Relaxed structures: amorphous Ge15Sb10Se51Te24

A learned potential made each cell by melting and quenching, and DFT then relaxed it at 0 K.

A cell of the glass, with its volume free (Ge15Sb10Se51Te24), relaxed in r2SCAN+rVV10:
100
Lattice="14.8714 0 0 0 14.8714 0 0 0 14.8714" pbc="T T T"
Sb 2.779 2.359 0.016
Se 4.022 13.371 0.011
Te 12.753 3.171 0.091
Ge 1.646 13.57 0.055
Sb 6.494 3.257 0.186
Ge 8.619 12.102 0.3
Se 0.716 0.832 0.476
Te 12.06 13.419 0.477
Te 8.366 8.357 0.879
Se 1.486 4.292 1.276
Te 7.056 0.471 1.685
Te 3.586 5.869 1.716
Se 0.529 12.415 1.825
Te 0.347 7.81 1.892
Te 11.247 6.721 1.981
Se 3.423 9.743 2.188
Se 3.644 1.859 2.589
Te 12.781 8.975 2.582
Te 12.745 2.421 2.718
Te 8.707 12.961 2.784
Ge 2.359 11.628 3.102
Sb 5.8 10.194 3.179
Te 7.027 4.293 3.412
Se 5.995 7.522 3.351
Se 4.064 13.268 3.534
Te 10.059 10.471 3.746
Ge 7.223 1.747 3.944
Te 10.576 3.767 3.974
Te 4.266 3.927 3.99
Se 12.236 13.877 4.199
Se 14.242 5.591 4.535
Se 1.142 0.054 4.644
Sb 0.287 3.154 4.781
Te 9.541 1.523 5.119
Se 1.15 10.994 5.061
Se 2.641 7.772 5.278
Sb 11.872 11.679 5.588
Ge 13.831 14.845 5.649
Se 8.65 6.735 5.715
Se 5.27 10.306 5.732
Ge 4.811 12.628 5.718
Te 4.994 6.897 5.757
Te 5.476 1.348 5.868
Ge 1.092 6.149 6.077
Ge 1.364 13.091 6.156
Se 6.692 13.975 6.212
Se 13.258 2.176 6.311
Se 9.624 12.548 6.687
Se 1.962 4.084 6.753
Se 11.442 8.882 7.083
Sb 8.796 8.987 7.127
Se 3.303 13.226 7.467
Se 14.342 13.454 7.543
Se 11.613 5.154 7.812
Ge 9.321 5.739 7.77
Se 14.712 7.212 7.811
Se 8.038 3.729 8.349
Se 2.516 9.937 8.638
Se 9.83 2.197 8.805
Te 3.717 6.1 8.894
Se 6.154 10.954 8.973
Ge 9.975 12.875 8.975
Ge 1.692 7.765 9.14
Se 8.642 7.45 9.266
Ge 11.75 9.547 9.328
Se 11.738 14.322 9.568
Se 13.838 10.607 9.703
Se 8.114 14.056 9.888
Te 11.385 3.799 9.983
Ge 4.422 9.798 10.031
Se 9.911 10.793 10.196
Se 4.987 7.548 10.57
Se 12.034 7.675 10.789
Se 4.762 13.813 11.016
Te 5.365 2.781 11.095
Te 7.306 4.716 11.059
Sb 6.827 12.226 11.264
Ge 13.957 8.966 11.438
Se 1.186 7.83 11.498
Sb 10.635 14.113 12
Se 10.056 1.774 12.25
Se 1.375 3.68 12.427
Se 4.238 10.316 12.403
Ge 3.58 12.603 12.646
Se 3.984 4.802 12.748
Se 1.226 12.862 12.657
Se 6.163 1.461 13.099
Se 13.018 14.152 13.099
Te 9.637 8.206 13.275
Se 6.248 5.546 13.419
Se 13.626 9.861 13.606
Sb 0.666 5.637 13.837
Se 7.828 13.796 13.79
Se 3.103 6.793 14.036
Te 11.526 6.342 14.171
Te 1.043 9.448 14.592
Se 10.812 11.298 14.597
Sb 10.172 1.806 14.839
Se 8.956 4.078 14.845
Se 7.025 10.337 14.794

A cell of the glass, with its volume free (Ge15Sb10Se51Te24), relaxed in r2SCAN+rVV10:
100
Lattice="14.7449 0 0 0 14.7449 0 0 0 14.7449" pbc="T T T"
Ge 10.204 14.639 0.091
Se 8.02 10.626 0.161
Se 12.602 0.157 0.316
Se 5.651 7.758 0.306
Sb 6.778 4.206 0.353
Se 4.606 5.69 0.355
Se 11.808 9.52 0.364
Te 14.384 12.093 1.184
Te 1.634 3.188 1.353
Te 1.085 9.757 1.428
Te 1.86 13.725 1.719
Se 5.883 2.229 1.772
Se 12.587 3.586 2.103
Se 9.239 7.256 2.118
Te 9.453 13.507 2.309
Ge 12.408 1.22 2.423
Ge 11.385 8.331 2.419
Se 13.256 6.915 2.495
Se 5.569 8.52 2.655
Te 9.654 4.789 2.928
Se 10.255 0.917 3.416
Se 1.233 4.427 3.57
Se 5.176 12.761 3.602
Se 14.292 0.716 3.808
Ge 6.295 2.914 3.993
Te 4.701 6.556 3.971
Te 8.52 9.578 4.098
Ge 13.707 3.952 4.183
Se 11.219 9.768 4.271
Se 7.606 4.839 4.487
Te 14.183 9.553 4.646
Te 2.295 12.507 4.566
Te 3.117 1.201 4.737
Te 2.161 7.276 4.679
Te 14.217 12.249 4.676
Se 7.247 1.054 5.159
Ge 5.246 14.561 5.222
Se 4.363 3.41 5.282
Se 8.469 11.925 5.285
Se 12.999 5.831 5.445
Se 13.433 2.065 5.631
Ge 6.119 11.674 5.562
Se 5.576 9.447 5.84
Se 9.804 6.934 6.186
Te 2.035 9.601 6.566
Se 11.096 12.908 6.85
Se 9.185 3.207 7.133
Se 5.286 13.188 7.192
Te 13.535 13.441 7.445
Se 1.731 3.562 7.642
Te 12.932 4.669 7.725
Ge 10.37 5.183 7.706
Se 6.248 6.407 7.829
Te 0.552 7.549 7.835
Ge 8.35 7.442 8.011
Se 2.16 14.394 8.07
Se 13.073 8.668 8.31
Se 8.297 9.81 8.331
Te 4.368 9.957 8.302
Se 8.114 0.076 8.847
Sb 0.582 1.603 8.977
Ge 9.517 1.953 9.109
Se 5.333 2.866 9.195
Sb 10.285 13.417 9.327
Se 11.605 0.911 9.635
Ge 3.137 3.686 9.552
Se 9.59 6.298 9.702
Te 13.715 11.812 9.737
Sb 6.19 5.143 10.146
Se 2.521 10.841 10.08
Ge 2.415 13.223 10.141
Se 3.589 5.83 10.39
Ge 8.221 9.813 10.683
Sb 12.552 7.514 10.781
Se 8.923 3.372 10.905
Se 14.659 5.917 10.992
Sb 1.401 8.065 10.964
Se 7.09 11.874 11.046
Se 4.462 14.105 10.997
Se 1.899 2.349 11.072
Te 0.175 13.649 11.495
Se 10.375 9.87 11.705
Se 7.118 8.115 11.867
Se 13.975 9.387 12.046
Sb 7.858 1.436 12.342
Se 10.055 13.271 12.904
Se 5.863 3.015 12.979
Te 13.041 3.659 13.276
Se 2.658 7.945 13.271
Ge 7.867 12.325 13.252
Ge 4.337 13.438 13.287
Sb 2.001 10.433 13.542
Te 11.514 5.946 13.622
Sb 9.12 8.579 13.629
Te 2.373 0.24 14
Te 0.761 4.726 13.978
Se 4.403 11.216 14.083
Se 6.482 14.017 14.276
Se 9.395 2.095 14.365
Sb 13.713 7.699 14.643

A cell of the glass, with its volume free (Ge15Sb10Se51Te24), relaxed in r2SCAN+rVV10:
100
Lattice="14.6815 0 0 0 14.6815 0 0 0 14.6815" pbc="T T T"
Se 1.018 6.069 0.019
Se 11.075 1.503 0.076
Se 0.526 0.227 0.295
Se 7.204 0.634 0.344
Sb 12.643 13.956 0.272
Se 4.424 6.428 0.371
Ge 6.813 6.463 0.423
Ge 1.928 12.987 0.374
Se 10.514 8.237 0.579
Ge 3.683 4.205 0.85
Ge 12.632 9.125 1.151
Se 3.556 9.97 1.17
Ge 7.177 2.834 1.289
Te 1.11 10.806 1.629
Se 3.87 13.747 1.574
Se 1.556 4.656 1.846
Se 4.986 2.841 2.274
Te 12.685 11.409 2.384
Se 7.71 7.149 2.484
Se 13.882 7.673 2.603
Ge 4.262 11.688 2.683
Se 13.211 0.719 2.907
Se 8.847 3.368 2.867
Te 6.783 11.306 3.189
Te 12.565 3.96 3.311
Sb 5.377 7.849 3.467
Sb 0.558 13.939 3.705
Se 1.913 1.469 4.108
Te 10.75 5.738 4.19
Se 2.327 8.045 4.22
Te 10.013 13.053 4.288
Te 10.936 10.26 4.591
Se 2.86 11.564 4.641
Te 12.667 7.675 4.83
Te 8.653 1.827 4.878
Sb 2.595 5.485 4.896
Se 5.453 14.437 5.013
Se 5.21 5.786 5.081
Se 6.392 9.659 5.148
Sb 12.101 0.491 5.304
Se 13.674 2.983 5.496
Ge 3.465 0.799 5.748
Se 14.049 13.651 6.033
Se 14.522 9.978 6.235
Ge 1.659 8.396 6.459
Sb 4.553 12.438 6.47
Te 8.657 13.447 6.685
Se 3.821 2.951 6.787
Te 8.384 6.327 6.788
Te 7.467 3.328 6.939
Te 9.356 9.201 6.85
Se 1.422 6.155 7.162
Se 2.719 14.029 7.454
Se 1.613 2.868 7.68
Te 12.787 3.973 7.724
Te 5.926 7.377 7.733
Se 3.261 9.421 7.915
Se 11.35 8.06 8.096
Ge 13.285 9.44 8.217
Te 10.9 12.917 8.27
Te 11.553 1.43 8.516
Se 6.633 14.671 9.036
Sb 9.778 3.9 9.189
Te 5.199 4.185 9.462
Se 14.613 7.91 9.474
Se 0.849 11.693 9.678
Se 6.672 8.703 9.834
Ge 1.728 9.456 9.794
Se 13.213 11.268 9.761
Se 4.24 11.813 10.051
Sb 2.257 2.651 10.207
Ge 6.136 1.873 10.462
Te 9.114 11.919 10.502
Se 0.199 0.994 10.643
Se 12.026 4.4 10.732
Se 1.156 4.895 10.895
Ge 5.736 13.449 10.907
Se 9.175 5.972 11.106
Ge 7.082 6.936 11.376
Te 12.694 1.987 11.46
Te 8.45 2.723 11.549
Se 9.186 0.235 11.551
Se 5.198 5.476 11.653
Se 2.723 8.644 11.728
Se 4.789 0.654 12.017
Te 12.916 7.167 12.337
Se 12.809 13.294 12.345
Se 7.016 12.216 12.44
Sb 4.21 10.743 12.502
Sb 11.051 11.425 12.62
Se 2.392 12.602 12.784
Ge 1.034 4.232 13.159
Se 7.235 8.151 13.463
Se 3.024 2.942 13.614
Se 13.689 3.151 13.714
Te 14.254 9.204 13.778
Ge 9.308 0.172 13.961
Se 7.777 4.447 14.328
Te 11.59 6.061 14.479
Se 9.754 12.578 14.624

A cell of the glass, with its volume free (Ge15Sb10Se51Te24), relaxed in r2SCAN+rVV10:
100
Lattice="14.7856 0 0 0 14.7856 0 0 0 14.7856" pbc="T T T"
Se 1.782 9.301 0.019
Se 8.771 10.869 0.028
Se 12.712 10.99 0.162
Te 7.449 1.492 0.774
Ge 3.968 10.007 0.766
Se 0.041 2.954 1.12
Te 11.265 3.18 1.099
Se 9.803 7.145 1.146
Se 13.488 6.67 1.204
Se 3.45 1.11 1.252
Ge 13.142 13.085 1.257
Ge 10.674 11.183 1.367
Se 2.417 6.096 1.609
Se 5.542 8.448 1.718
Te 5.882 13.028 1.687
Ge 11.47 5.646 1.945
Se 8.884 3.311 2.108
Ge 0.292 5.128 2.066
Se 10.947 13.471 2.147
Se 3.739 11.832 2.308
Se 5.691 4.482 2.384
Te 0.334 13.02 2.897
Se 10.609 9.742 3.204
Ge 3.605 4.961 3.366
Sb 5.331 2.053 3.597
Se 14.638 9.161 3.914
Se 2.807 2.799 3.968
Se 5.803 9.378 3.959
Se 2.162 9.409 4.24
Se 0.2 4.958 4.45
Te 11.122 5.18 4.5
Se 8.325 12.561 4.522
Se 13.031 1.72 4.668
Sb 6.383 6.914 4.734
Sb 10.768 11.686 4.963
Ge 14.345 7.147 5.173
Se 3.904 6.298 5.313
Sb 13.876 14.101 5.303
Se 5.115 14.438 5.407
Se 11.988 7.303 5.538
Te 2.951 13.103 5.744
Se 6.337 3.1 5.781
Te 9.113 0.49 5.919
Se 1.354 0.274 6.156
Sb 7.492 10.743 6.259
Ge 1.919 9.379 6.613
Se 9.871 9.886 6.686
Ge 12.232 2.149 6.877
Se 9.924 2.656 7.086
Se 7.087 7.671 7.119
Se 0.724 7.442 7.25
Te 8.737 5.671 7.287
Te 13.208 10.634 7.254
Sb 4.959 1.586 7.354
Se 4.143 9.378 7.414
Se 0.882 11.405 7.354
Te 2.463 3.947 7.532
Se 13.207 4.15 7.771
Te 10.146 13.646 7.9
Se 7.433 12.768 8.037
Se 12.687 0.156 8.099
Te 4.51 5.448 8.853
Se 6.879 1.47 9.124
Se 11.971 7.584 9.203
Te 1.719 2.27 9.54
Ge 4.139 10.065 9.691
Te 12.551 11.722 9.677
Ge 14.208 3.442 9.813
Te 8.098 5.89 10.057
Ge 6.653 11.864 10.136
Se 4.311 12.408 10.109
Se 6.417 9.496 10.184
Ge 11.849 9.422 10.694
Te 10.131 4.154 10.847
Te 11.184 0.381 10.856
Te 5.029 1.114 10.867
Se 0.134 5.456 10.921
Se 2.361 9.032 10.852
Ge 12.923 6.69 11.19
Se 9.572 9.497 11.338
Te 3.785 5.389 11.421
Te 12.909 2.36 11.784
Se 7.752 13.084 11.833
Se 1.088 12.224 12.184
Se 13.392 8.684 12.393
Te 5.372 3.351 12.565
Se 11.264 5.672 12.554
Sb 9.881 11.748 12.633
Se 1.838 1.061 12.703
Se 7.503 7.182 12.784
Ge 2.485 10.424 12.815
Se 8.348 2.002 13.249
Te 10.336 0.307 13.49
Se 4.758 10.794 13.451
Sb 8.695 5.418 14.332
Sb 1.365 13.796 14.271
Se 13.66 14.629 14.325
Te 5.898 5.961 14.439
Te 4.922 14.517 14.364
Sb 2.328 2.919 14.483

A cell of the glass, with its volume free (Ge15Sb10Se51Te24), relaxed in r2SCAN+rVV10:
100
Lattice="14.8068 0 0 0 14.8068 0 0 0 14.8068" pbc="T T T"
Se 7.84 0.05 0.24
Se 7.57 11.257 0.163
Ge 6.503 2.022 0.382
Se 11.535 10.634 0.475
Ge 2.594 6.432 0.552
Se 12.366 3.884 0.721
Se 4.526 5.042 0.695
Te 11.712 13.19 0.934
Se 3.371 8.626 1.04
Te 10.491 5.837 1.377
Te 11.192 1.778 1.486
Te 2.617 0.488 1.733
Te 7.841 7.55 1.736
Se 0.798 5.471 1.751
Te 8.482 10.268 2.31
Se 6.272 2.617 2.625
Se 14.59 12.771 2.964
Se 10.298 13.254 2.964
Sb 7.893 0.629 3.213
Se 5.935 13.65 3.195
Se 9.541 4.601 3.397
Ge 3.275 8.9 3.389
Se 3.321 11.218 3.649
Se 13.882 3.343 3.847
Se 12.782 10.069 3.885
Sb 12.517 1.208 4.006
Te 1.179 14.698 3.984
Te 1.906 5.642 4.091
Se 5.226 7.86 4.367
Se 1.327 8.079 4.444
Se 12.615 6.587 4.937
Se 9.354 8.172 5.021
Sb 13.032 12.352 5.046
Se 6.644 4.794 5.231
Ge 10.337 5.952 5.187
Ge 5.149 14.636 5.219
Te 3.644 1.978 5.343
Ge 11.654 8.702 5.438
Sb 5.204 10.978 5.524
Se 10.692 2.197 5.627
Te 9.176 11.673 5.815
Se 7.218 0.918 5.975
Sb 0.294 3.078 6.206
Ge 5.838 2.907 6.376
Ge 4.527 7.641 6.664
Se 4.315 13.115 6.766
Se 0.086 11.851 6.883
Se 13.997 0.76 7.038
Se 3.201 5.765 7.075
Se 3.614 9.747 7.243
Sb 9.784 13.936 7.33
Ge 7.354 5.393 7.432
Te 14.494 9.407 7.378
Ge 12.126 2.171 7.536
Se 13.28 4.236 7.697
Te 9.925 5.295 7.708
Se 11.974 9.328 7.719
Se 6.495 7.517 8.038
Te 7.588 10.764 8.058
Se 6.326 3.564 8.591
Se 11.759 12.845 8.695
Se 2.246 3.013 8.797
Te 2.096 0.576 8.894
Te 1.26 6.362 9.066
Te 7.656 13.336 9.101
Se 10.654 1.712 9.433
Se 1.766 8.716 9.984
Te 5.009 10.77 10.092
Se 4.319 14.693 10.091
Ge 11.593 14.503 10.346
Se 1.517 12.155 10.601
Te 13.534 6.846 10.666
Se 12.531 4.501 10.929
Se 8.466 5.407 10.999
Se 13.754 0.246 11.13
Se 12.679 11.051 11.416
Se 7.556 1.525 11.453
Se 4.777 4.408 11.639
Te 3.84 8.622 11.558
Ge 14.324 12.776 11.641
Sb 2.591 14.195 11.922
Ge 7.05 3.804 12.029
Te 6.002 12.305 12.219
Te 10.158 13.561 12.331
Sb 10.565 4.834 12.634
Se 2.027 6.428 13.042
Te 8.684 9.715 13.23
Sb 9.401 1.315 13.257
Se 11.147 7.218 13.357
Sb 14.012 6.698 13.467
Se 1.42 3.495 13.586
Se 3.938 12.629 13.597
Ge 3.795 3.659 13.691
Ge 13.318 10.702 13.712
Se 4.548 1.421 14.021
Te 6.912 7.752 13.969
Se 0.14 9.046 13.979
Se 14.625 12.688 14.029
Se 7.676 3.906 14.343
Te 0.738 1.182 14.638

A cell of the glass, with its volume free (Ge15Sb10Se51Te24), relaxed in r2SCAN+rVV10:
100
Lattice="14.7726 0 0 0 14.7726 0 0 0 14.7726" pbc="T T T"
Te 0.471 11.846 0.251
Te 1.364 0.702 0.561
Se 8.792 10.559 0.58
Sb 4.831 5.054 0.651
Se 5.179 12.661 0.911
Te 4.541 0.402 1.194
Se 13.652 0.786 1.216
Se 11.006 7.041 1.239
Se 3.171 6.931 1.279
Se 1.926 3.084 1.397
Se 11.457 3.461 1.803
Te 1.931 10.234 1.899
Te 12.211 9.54 1.965
Te 8 0.062 2.133
Te 10.661 13.64 2.134
Te 8.225 6.311 2.202
Te 8.213 3.021 2.307
Te 13.375 12.211 2.275
Se 5.655 9.645 2.743
Ge 11.913 5.606 2.842
Sb 4.068 11.716 3.103
Se 14.152 6.344 3.174
Ge 4.45 7.634 3.165
Ge 1.546 2.632 3.7
Se 6.019 5.936 3.759
Te 5.953 2.735 4.044
Te 8.801 9.291 4.143
Se 2.579 0.559 4.228
Se 11.327 9.387 4.373
Se 14.079 2.74 4.494
Se 7.944 11.669 4.575
Te 6.744 0.091 4.653
Te 10.177 2.752 4.895
Se 2.368 4.513 4.917
Te 0.334 10.184 4.94
Ge 0.015 4.957 5.016
Te 10.366 5.519 4.957
Se 13.744 14.19 5.097
Se 3.181 7.545 5.197
Se 10.487 13.841 5.771
Te 2.915 9.966 5.928
Ge 1.059 14.763 5.972
Ge 8.97 12.235 6.645
Se 4.71 1.381 6.99
Se 13.869 5.774 7.102
Te 11.817 2.603 7.243
Se 6.141 9.172 7.168
Te 13.715 9.426 7.205
Se 2.235 13.071 7.177
Sb 12.424 14.563 7.365
Te 4.83 5.366 7.533
Sb 7.265 6.878 7.642
Se 0.942 1.64 7.669
Se 8.163 2.362 7.707
Se 9.863 10.433 7.882
Se 7.182 12.943 8.023
Se 13.685 11.842 8.137
Te 1.009 6.739 8.465
Sb 2.963 0.322 8.631
Ge 6.114 2.119 8.77
Sb 7.429 10.516 9.036
Se 10.41 5.191 9.236
Se 5.232 4.118 9.7
Sb 9.764 2.72 9.754
Se 4.253 11.241 9.877
Se 10.51 13.835 9.899
Se 1.359 4.66 10.076
Se 7.274 7.324 10.216
Sb 12.083 11.707 10.192
Se 12.622 7.858 10.315
Se 13.182 2.162 10.449
Se 3.63 7.513 10.362
Se 6.266 0.447 10.47
Se 0.806 10.254 10.718
Ge 8.923 5.787 10.979
Ge 12.145 0.165 11.247
Ge 3.046 9.641 11.187
Se 9.579 10.349 11.578
Se 13.745 13.245 11.583
Se 8.183 3.712 11.757
Ge 2.335 6.034 11.754
Ge 14.294 8.616 11.849
Sb 4.273 1.325 11.881
Ge 11.101 8.565 12.058
Ge 4.68 12.081 12.107
Te 0.175 1.802 12.344
Se 6.967 12.458 12.468
Se 3.146 13.833 12.5
Se 9.922 6.728 12.936
Se 3.687 4.562 13.051
Se 10.999 0.87 13.209
Se 0.781 7.122 13.191
Sb 7.52 9.964 13.217
Se 3.803 10.244 13.365
Se 12.78 9.557 13.451
Te 6.073 1.592 14.073
Ge 12.984 1.957 14.055
Te 10.099 12.649 14.436
Se 12.387 4.213 14.51
Se 6.9 6.545 14.726
